Relaxed surfaces of Bi4Te3 (R-3m)

Miller indices refer to the conventional cell with roughly a = 4.5 Å, c = 41.9 Å. A slab's termination, or an adsorbate's site, needn't be the most stable one. Unless it was free, the lattice is the bulk crystal's, which may come from another functional.

A (1 1 -2 21) slab (56 Bi and 42 Te atoms), relaxed in r2SCAN+rVV10:
98
Lattice="15.4107 0 0 -1.2842 21.0366 0 0 0 24.9669" pbc="T T F"
Te 8.828 17.571 7.371
Te 3.808 11.612 7.542
Te 11.521 11.604 7.541
Bi 7.859 20.265 7.494
Bi 14.394 4.523 7.759
Bi 6.621 4.666 7.793
Bi 0.251 19.605 7.943
Bi 1.06 6.392 8.724
Bi 2.488 3.808 8.848
Te 5.07 15.773 8.813
Te 12.844 15.858 8.789
Bi 11.319 18.604 8.803
Te 11.381 0.42 8.873
Bi 10.312 3.891 8.943
Te -0.072 10.039 8.915
Te 7.648 10.032 8.874
Bi 6.154 12.674 8.935
Bi 13.858 12.693 8.943
Bi 8.759 6.499 8.953
Bi 3.914 18.692 9.048
Te 3.613 0.32 9.102
Bi 6.617 2.311 9.796
Bi 2.473 11.132 10.038
Bi 10.208 11.076 10.035
Bi -0.077 17.204 9.993
Bi 14.224 2.376 10.087
Bi 4.941 4.925 10.186
Bi 12.766 5.063 10.218
Bi 7.538 16.895 10.216
Te 6.402 19.835 10.202
Te 13.922 19.913 10.198
Te 8.987 14.138 10.339
Te 3.812 8.338 10.443
Te 1.221 14.19 10.366
Te 11.537 8.346 10.474
Bi 8.964 3.212 11.519
Te 10.215 18.176 11.511
Bi 1.282 3.264 11.613
Te 2.583 18.152 11.559
Te 7.781 6.616 11.733
Bi 6.355 9.345 11.727
Te 5.154 12.399 11.678
Te 12.847 12.432 11.673
Bi 3.813 15.35 11.681
Bi 11.52 15.42 11.663
Te 0.08 6.663 11.804
Bi 14.082 9.381 11.767
Bi 10.281 0.461 11.896
Bi 2.54 0.46 11.96
Bi 5.165 1.734 13.007
Bi 12.835 1.734 13.071
Bi 0.067 13.886 13.24
Bi 7.75 13.85 13.199
Te 6.341 16.569 13.163
Te 14.051 16.615 13.234
Bi 10.312 7.812 13.303
Bi 2.608 7.881 13.286
Te 1.268 10.832 13.289
Te 8.985 10.799 13.294
Te 3.838 5.08 13.408
Bi 5.139 19.967 13.354
Bi 12.868 20.019 13.448
Te 11.617 5.055 13.456
Te 2.609 14.893 14.524
Te 10.295 14.885 14.493
Te 5.2 9.042 14.601
Te 12.845 9.093 14.628
Bi 9.066 18.168 14.749
Te 7.91 3.319 14.769
Te 0.02 3.396 14.764
Bi 14.294 6.336 14.751
Bi 1.48 18.306 14.781
Bi 3.948 12.099 14.929
Bi 11.624 12.155 14.932
Bi 7.608 20.856 14.88
Bi 6.498 6.027 14.974
Bi -0.196 20.92 15.171
Te 4.092 1.875 15.865
Bi 2.507 4.539 15.918
Bi 7.974 10.538 16.024
Bi 0.267 10.557 16.032
Bi 13.072 16.732 16.014
Bi 11.52 19.34 16.024
Te 11.735 1.774 16.093
Te 6.493 13.192 16.052
Te 14.184 13.2 16.093
Bi 3.933 19.424 16.119
Bi 10.513 4.627 16.164
Te 8.988 7.373 16.178
Te 1.351 7.458 16.154
Bi 5.361 16.839 16.243
Bi 6.17 3.626 17.024
Bi -0.2 18.565 17.174
Bi 7.438 18.708 17.208
Te 2.614 11.619 17.425
Te 10.311 11.628 17.425
Bi 13.973 2.966 17.473
Te 13.003 5.66 17.596

A (21-37) slab (32 Bi and 24 Te atoms), relaxed in r2SCAN+rVV10:
56
Lattice="11.7701 0 0 -5.8851 14.5481 0 0 0 24.5321" pbc="T T F"
Te 5.851 9.373 7.208
Te 10.141 2.27 7.336
Bi 7.611 0.775 7.393
Te -0.776 13.018 7.388
Bi 3.15 6.92 7.547
Bi -3.576 11.163 7.511
Bi 0.92 4.889 7.567
Te 1.714 9.445 8.516
Bi 3.493 0.712 8.597
Bi 4.144 11.129 8.738
Te 5.867 2.641 8.779
Bi -0.887 6.943 8.845
Te -5.006 13.375 8.779
Bi 8.454 5.11 8.921
Te 1.703 3.168 9.95
Bi -0.022 11.788 9.968
Te 2.496 13.929 10.024
Bi 10.925 1.526 10.051
Bi 4.223 5.76 10.114
Bi 6.8 7.387 10.136
Te -2.551 10.071 10.091
Te 9.168 3.61 11.429
Te -1.679 14.177 11.443
Te 5.033 10.393 11.512
Bi 6.777 1.613 11.613
Bi 0.047 6.073 11.589
Bi 2.544 7.805 11.609
Bi -4.246 12.211 11.59
Bi 2.565 1.997 12.943
Bi 7.544 6.403 12.923
Bi -1.729 8.135 12.943
Bi 3.312 12.595 12.919
Te 5.056 3.815 13.02
Te -0.003 0.031 13.089
Te 0.921 10.598 13.103
Te 0.87 4.137 14.441
Bi 3.288 6.821 14.396
Bi 5.865 8.448 14.418
Te 7.593 0.279 14.508
Bi -0.836 12.682 14.482
Bi 10.111 2.42 14.564
Te -3.384 11.04 14.582
Bi 1.635 9.098 15.611
Bi -0.794 7.265 15.687
Te 3.325 0.833 15.753
Bi 5.945 3.079 15.794
Te 4.222 11.567 15.753
Bi -5.175 13.496 15.935
Te 8.374 4.763 16.016
Bi 1.895 3.045 17.021
Bi 6.939 7.288 16.985
Bi -2.601 9.319 16.965
Te 10.865 1.19 17.144
Bi 2.478 13.433 17.139
Te -0.052 11.938 17.196
Te 4.238 4.835 17.325

A (2 1 -3 13) slab (32 Bi and 24 Te atoms), relaxed in r2SCAN+rVV10:
56
Lattice="11.7701 0 0 -2.5222 15.4893 0 0 0 25.0084" pbc="T T F"
Te 2.701 0.616 7.221
Bi -2.322 14.588 7.491
Bi 3.228 5.939 7.926
Te 6.848 12.363 7.933
Bi 1.041 3.885 8.303
Te 10.219 1.172 8.513
Te 1.752 8.59 8.509
Bi 4.174 10.363 8.477
Bi 5.238 14.746 8.879
Te 2.671 12.811 9.068
Bi -0.834 6.091 9.187
Bi 8.475 4.39 9.501
Bi 0.017 10.889 9.713
Te 5.977 1.888 9.835
Te 9.32 9.315 9.775
Bi 3.444 0.333 9.989
Bi 6.809 6.778 10.319
Te -1.605 13.652 10.373
Bi 4.258 5.172 10.625
Bi 7.666 11.613 10.674
Te 1.703 2.632 10.997
Te 5.116 9.92 11.228
Bi 11.089 0.701 11.465
Bi 2.537 7.431 11.784
Te 5.921 14.332 11.756
Bi 0.049 5.691 12.08
Te 9.247 3.192 12.34
Bi 3.346 12.276 12.271
Bi 6.743 1.433 12.738
Te 0.842 10.518 12.668
Bi 10.04 8.019 12.928
Bi 7.551 6.278 13.225
Te 1.645 14.867 13.252
Bi -1.001 13.008 13.543
Te 4.972 3.79 13.78
Te 8.385 11.078 14.012
Bi 2.422 2.097 14.334
Bi 5.83 8.537 14.383
Te 11.694 0.058 14.635
Bi 3.28 6.932 14.69
Bi 6.645 13.377 15.02
Te 0.769 4.394 15.233
Te 4.112 11.822 15.173
Bi 10.072 2.821 15.295
Bi 1.614 9.32 15.507
Bi -0.847 7.618 15.821
Te 7.418 0.899 15.94
Bi 2.328 14.453 16.13
Bi 5.914 3.347 16.532
Te 8.337 5.12 16.5
Te -0.13 12.538 16.496
Bi 9.047 9.825 16.705
Te 3.241 1.346 17.075
Bi 6.86 7.771 17.082
Bi -1.881 14.611 17.517
Te 7.388 13.094 17.788

A (10-10) slab (32 Bi and 24 Te atoms), relaxed in r2SCAN+rVV10 with the first 21 atoms held:
56
Lattice="4.4487 0 0 0 42.4373 0 0 0 27.3022" pbc="T T F"
Bi 0 1.996 12.367
Bi 0 7.897 12.367
Te 0 14.146 12.367
Bi 0 20.394 12.367
Bi 0 26.296 12.367
Te 0 31.989 12.367
Te 0 38.74 12.367
Te 2.224 3.697 13.651
Te 2.224 10.448 13.651
Bi 2.224 16.142 13.651
Bi 2.224 22.043 13.651
Te 2.224 28.292 13.651
Bi 2.224 34.54 13.651
Bi 2.224 40.441 13.651
Te 0 0 14.935
Bi 0 6.248 14.935
Bi 0 12.15 14.935
Te 0 17.843 14.935
Te 0 24.594 14.935
Bi 0 30.287 14.935
Bi 0 36.189 14.935
Te 0 24.568 7.295
Te 2.224 38.73 8.53
Te 2.224 14.057 8.585
Bi 2.224 26.016 8.562
Bi 2.224 19.897 8.702
Bi 0 21.768 9.676
Te 0 10.298 9.794
Bi 0 15.852 9.776
Bi 0 40.21 9.778
Te 0 28.235 10.003
Bi 0 33.978 10.115
Bi 2.224 12.04 10.755
Te 2.224 17.936 10.88
Bi 2.224 35.906 10.934
Bi 2.224 30.171 11.082
Te 2.224 24.514 11.173
Bi 2.224 6.019 11.44
Te 2.224 42.338 11.38
Bi 2.224 8.224 15.819
Te 2.224 14.219 15.961
Bi 2.224 26.395 16.192
Te 2.224 32.067 16.163
Bi 2.224 2.252 16.381
Bi 2.224 20.721 16.39
Te 2.224 38.508 16.597
Bi 0 22.645 17.227
Te 0 28.378 17.299
Bi 0 40.331 17.308
Te 0 3.912 17.415
Bi 0 16.388 17.51
Bi 0 34.693 17.599
Te 2.224 17.903 18.735
Bi 2.224 30.546 18.753
Bi 2.224 36.446 18.773
Te 0 32.002 20.037

A (10-10) slab (32 Bi and 24 Te atoms), relaxed in r2SCAN+rVV10 with the first 21 atoms held:
56
Lattice="4.4487 0 0 0 42.4373 0 0 0 27.3022" pbc="T T F"
Bi 0 1.996 12.367
Bi 0 7.897 12.367
Te 0 14.146 12.367
Bi 0 20.394 12.367
Bi 0 26.296 12.367
Te 0 31.989 12.367
Te 0 38.74 12.367
Te 2.224 3.697 13.651
Te 2.224 10.448 13.651
Bi 2.224 16.142 13.651
Bi 2.224 22.043 13.651
Te 2.224 28.292 13.651
Bi 2.224 34.54 13.651
Bi 2.224 40.441 13.651
Te 0 0 14.935
Bi 0 6.248 14.935
Bi 0 12.15 14.935
Te 0 17.843 14.935
Te 0 24.594 14.935
Bi 0 30.287 14.935
Bi 0 36.189 14.935
Te 0 24.558 7.296
Te 2.224 38.715 8.534
Te 2.224 14.071 8.577
Bi 2.224 26.011 8.559
Bi 2.224 19.898 8.697
Te 0 10.323 9.734
Bi 0 21.768 9.673
Bi 0 15.844 9.781
Bi 0 40.204 9.777
Te 0 28.233 10.006
Bi 0 33.977 10.11
Bi 2.224 12.029 10.726
Te 2.224 17.938 10.876
Bi 2.224 35.906 10.93
Bi 2.224 30.173 11.086
Te 2.224 24.515 11.171
Bi 2.224 6.006 11.449
Te 2.224 42.332 11.378
Bi 2.224 8.231 15.815
Te 2.224 14.222 15.963
Bi 2.224 26.394 16.188
Te 2.224 32.069 16.163
Bi 2.224 2.223 16.415
Bi 2.224 20.725 16.393
Te 2.224 38.509 16.61
Bi 0 22.65 17.231
Te 0 28.382 17.301
Bi 0 40.36 17.308
Te 0 3.847 17.473
Bi 0 16.394 17.511
Bi 0 34.698 17.603
Te 2.224 17.913 18.734
Bi 2.224 30.551 18.754
Bi 2.224 36.447 18.783
Te 0 32.014 20.032

A (10-10) slab (48 Bi and 36 Te atoms), relaxed in r2SCAN+rVV10 with the first 21 atoms held:
84
Lattice="4.4487 0 0 0 42.4373 0 0 0 32.4391" pbc="T T F"
Te 0 0 14.935
Bi 0 6.248 14.935
Bi 0 12.15 14.935
Te 0 17.843 14.935
Te 0 24.594 14.935
Bi 0 30.287 14.935
Bi 0 36.189 14.935
Bi 2.224 1.996 16.22
Bi 2.224 7.897 16.22
Te 2.224 14.146 16.22
Bi 2.224 20.394 16.22
Bi 2.224 26.296 16.22
Te 2.224 31.989 16.22
Te 2.224 38.74 16.22
Te 0 3.697 17.504
Te 0 10.448 17.504
Bi 0 16.142 17.504
Bi 0 22.043 17.504
Te 0 28.292 17.504
Bi 0 34.54 17.504
Bi 0 40.441 17.504
Te 0 24.281 7.321
Te 2.224 14.028 8.467
Bi 2.224 25.83 8.498
Te 2.224 38.598 8.541
Bi 2.224 19.807 8.734
Te 0 10.361 9.708
Bi 0 15.766 9.677
Bi 0 40.115 9.746
Bi 0 21.602 9.811
Te 0 28.161 9.754
Bi 0 34.001 10.006
Bi 2.224 12.012 10.744
Te 2.224 17.813 10.928
Bi 2.224 30.068 10.97
Bi 2.224 35.798 11.045
Te 2.224 42.4 11.102
Te 2.224 24.467 11.155
Bi 2.224 5.813 11.306
Bi 0 7.681 12.244
Te 0 14.262 12.242
Bi 0 26.318 12.235
Te 0 31.934 12.19
Bi 0 1.868 12.327
Te 0 38.681 12.369
Bi 0 20.174 12.506
Te 2.224 3.722 13.531
Te 2.224 28.334 13.544
Bi 2.224 40.507 13.491
Bi 2.224 21.939 13.626
Te 2.224 10.502 13.704
Bi 2.224 16.089 13.661
Bi 2.224 34.448 13.79
Bi 2.224 36.277 18.65
Bi 2.224 6.208 18.741
Bi 2.224 12.208 18.728
Te 2.224 17.883 18.778
Te 2.224 24.618 18.902
Bi 2.224 30.224 18.943
Te 2.224 42.4 18.89
Bi 0 7.878 19.953
Bi 0 26.459 20.113
Te 0 32.055 20.067
Bi 0 1.933 20.23
Te 0 38.769 20.234
Bi 0 20.775 20.26
Te 0 13.835 20.374
Bi 2.224 22.63 21.196
Te 2.224 10.222 21.287
Te 2.224 3.769 21.367
Bi 2.224 16.396 21.381
Te 2.224 28.357 21.353
Bi 2.224 34.916 21.392
Bi 2.224 40.599 21.463
Bi 0 36.713 22.432
Bi 0 11.776 22.526
Te 0 17.855 22.643
Te 0 0.082 22.673
Bi 0 6.524 22.708
Bi 0 30.637 22.696
Bi 2.224 8.319 23.75
Te 2.224 32.159 23.9
Bi 2.224 2.346 23.996
Te 0 3.853 25.227

A (20-25) slab (24 Bi and 18 Te atoms), relaxed in r2SCAN+rVV10 with the first 16 atoms held:
42
Lattice="4.4487 0 0 -2.2243 29.0111 0 0 0 25.5392" pbc="T T F"
Te 0 19.106 10.795
Te 2.224 0.853 10.987
Te 2.224 11.61 11.179
Bi 2.224 21.878 11.483
Bi 0 3.083 11.798
Bi 0 13.554 12.055
Bi 0 23.77 12.37
Te 2.224 5.027 12.674
Te 2.224 15.785 12.866
Te 2.224 26.542 13.058
Bi 0 7.799 13.361
Bi 0 18.015 13.676
Bi 0 28.486 13.934
Bi 2.224 9.691 14.249
Te 2.224 19.959 14.552
Te 0 1.705 14.744
Te 2.224 28.854 7.228
Te -0.001 10.737 7.436
Bi 2.224 1.87 8.125
Bi -0.001 20.501 8.159
Bi 2.223 12.452 8.313
Bi 2.223 22.557 8.558
Te 0 3.963 8.972
Te 0.001 25.492 9.214
Te -0.001 14.897 9.384
Bi 2.225 27.408 9.752
Bi 2.226 6.561 9.992
Bi 2.223 17.062 9.972
Bi 0.001 8.598 10.431
Te 0 12.396 15.191
Bi 0.001 23.033 15.324
Bi 2.225 25.102 15.715
Bi 2.224 4.083 15.774
Bi 2.225 14.495 15.798
Te 0 16.679 16.39
Te 0 5.904 16.453
Te 0.001 27.875 17.102
Bi 2.226 8.942 17.152
Bi 2.226 19.083 17.419
Bi 0 0.757 17.577
Bi 0.001 10.953 17.75
Te 0.001 20.806 18.296

A (1 1 -2 12) slab (24 Bi and 18 Te atoms), relaxed in r2SCAN+rVV10:
42
Lattice="7.7053 0 0 2.5684 16.7113 0 0 0 25.5147" pbc="T T F"
Bi 5.076 9.169 7.552
Bi 6.429 13.432 7.76
Te 5.031 1.872 7.966
Te 6.187 6.48 8.04
Te 7.553 10.58 8.096
Bi 8.742 15.06 8.729
Bi 7.464 3.126 8.945
Bi 8.824 7.779 9.175
Bi 2.543 12.516 9.441
Te 1.229 0.647 9.709
Te 2.503 4.987 9.996
Te 3.738 9.248 10.171
Bi 5.078 13.866 10.414
Bi 3.752 2.05 10.584
Bi 5.078 6.545 10.947
Bi 6.404 11.284 11.373
Te 7.708 16.091 11.572
Te 6.427 3.717 11.698
Te 7.7 8.01 11.862
Bi 8.966 12.704 12.19
Bi 7.607 0.826 12.678
Bi 1.383 5.358 12.837
Bi 2.592 10.191 13.325
Te 3.858 14.885 13.653
Te 2.562 2.467 13.816
Te 3.85 6.804 13.942
Bi 5.154 11.611 14.142
Bi 6.48 16.35 14.567
Bi 5.237 4.134 14.93
Bi 6.48 9.029 15.101
Te 7.82 13.647 15.344
Te 6.487 1.197 15.519
Te 7.76 5.537 15.806
Bi 9.015 10.379 16.074
Bi 2.734 15.117 16.339
Bi 1.526 3.058 16.57
Bi 2.816 7.835 16.786
Te 4.005 12.315 17.419
Te 3.958 4.312 17.548
Te 5.371 16.415 17.475
Bi 5.129 9.463 17.754
Bi 6.482 13.727 17.963

A (2 1 -3 10) slab (64 Bi and 48 Te atoms), relaxed in r2SCAN+rVV10:
112
Lattice="15.0496 0 0 -2.6301 23.3928 0 0 0 25.4788" pbc="T T F"
Te 12.3 23.292 7.327
Te 10.74 4.605 7.505
Bi 12.822 2.382 7.616
Te 9.389 16.094 7.618
Bi 11.072 13.776 7.753
Bi 8.219 7.209 8.073
Bi 6.681 18.676 8.108
Te 2.786 11.205 8.219
Te 1.52 22.894 8.226
Bi 5.851 9.022 8.308
Bi 4.441 20.657 8.324
Bi 2.11 1.625 8.493
Te 10.69 8.926 8.538
Bi 0.811 13.416 8.621
Te -0.154 4.144 8.729
Te -1.57 15.777 8.703
Bi 12.467 6.509 8.819
Te 9.12 20.345 8.826
Bi 11.112 18.101 8.955
Bi 7.725 11.199 9.227
Te 2.723 15.509 9.384
Bi 6.368 22.749 9.356
Te 4.245 3.892 9.531
Bi 5.595 13.356 9.544
Bi 2.441 6.218 9.596
Bi 6.896 1.556 9.68
Bi 0.665 17.634 9.994
Bi 11.373 22.395 9.956
Bi 12.745 10.764 10.102
Te 11.982 1.32 10.238
Te -0.1 8.475 10.199
Te -1.446 20.135 10.163
Bi 9.148 3.479 10.53
Te 10.66 13.015 10.49
Bi 7.273 5.887 10.622
Bi 7.794 15.154 10.707
Bi 5.88 17.526 10.775
Te 3.019 19.723 10.845
Te 4.413 8.079 10.864
Bi 2.365 10.376 10.931
Bi 1.001 21.986 10.932
Te 1.254 0.922 11.29
Te -0.01 12.644 11.332
Bi 14.062 3.309 11.54
Bi 12.74 15.04 11.487
Te 11.976 5.58 11.652
Te 10.673 17.25 11.787
Bi 9.24 7.82 11.917
Bi 7.256 10.107 12.027
Bi 7.856 19.467 12.053
Te 4.477 12.393 12.187
Bi 5.873 21.761 12.173
Te 5.716 0.664 12.273
Bi 3.624 2.895 12.426
Te 1.299 5.247 12.556
Bi 2.354 14.584 12.582
Bi 14.011 7.56 12.896
Te 0.016 16.898 12.923
Bi 12.74 19.249 13.053
Te 10.648 21.481 13.205
Bi 10.492 0.383 13.305
Te 11.888 9.751 13.292
Bi 8.509 2.678 13.426
Bi 9.109 12.038 13.452
Bi 7.124 14.324 13.562
Te 5.691 4.894 13.692
Te 4.389 16.564 13.827
Bi 2.302 18.835 13.938
Bi 3.624 7.104 13.992
Te 1.325 9.501 14.147
Te 0.061 21.222 14.189
Bi 0.314 0.158 14.547
Bi -1.05 11.768 14.547
Te 13.346 2.422 14.634
Te 11.952 14.065 14.614
Bi 10.484 4.619 14.704
Bi 8.571 6.99 14.772
Bi 9.091 16.257 14.857
Bi 7.216 18.666 14.949
Te 5.704 9.129 14.989
Te 4.383 20.824 15.241
Te 2.761 2.009 15.316
Te 1.416 13.67 15.28
Bi 3.62 11.38 15.377
Bi 0.65 4.51 15.484
Bi 2.362 23.142 15.523
Bi 9.469 20.588 15.799
Bi 10.77 8.788 15.935
Bi -1.126 15.927 15.883
Te 12.119 18.253 15.948
Te 13.641 6.636 16.095
Bi 7.367 22.788 16.123
Bi 8.64 10.945 16.252
Bi 5.253 4.044 16.523
Te 7.245 1.8 16.652
Bi 3.898 15.635 16.66
Te 1.469 18 16.75
Te 2.885 6.367 16.775
Bi 0.504 8.729 16.858
Te 5.675 13.218 16.941
Bi -0.795 20.52 16.986
Bi 11.923 1.487 17.155
Bi 10.514 13.122 17.171
Te 13.579 10.94 17.26
Te 12.215 22.643 17.253
Bi 9.683 3.468 17.371
Bi 8.146 14.935 17.406
Bi 5.293 8.368 17.726
Te 6.976 6.05 17.861
Bi 3.542 19.762 17.862
Te 5.624 17.539 17.974
Te 1.434 22.246 18.151
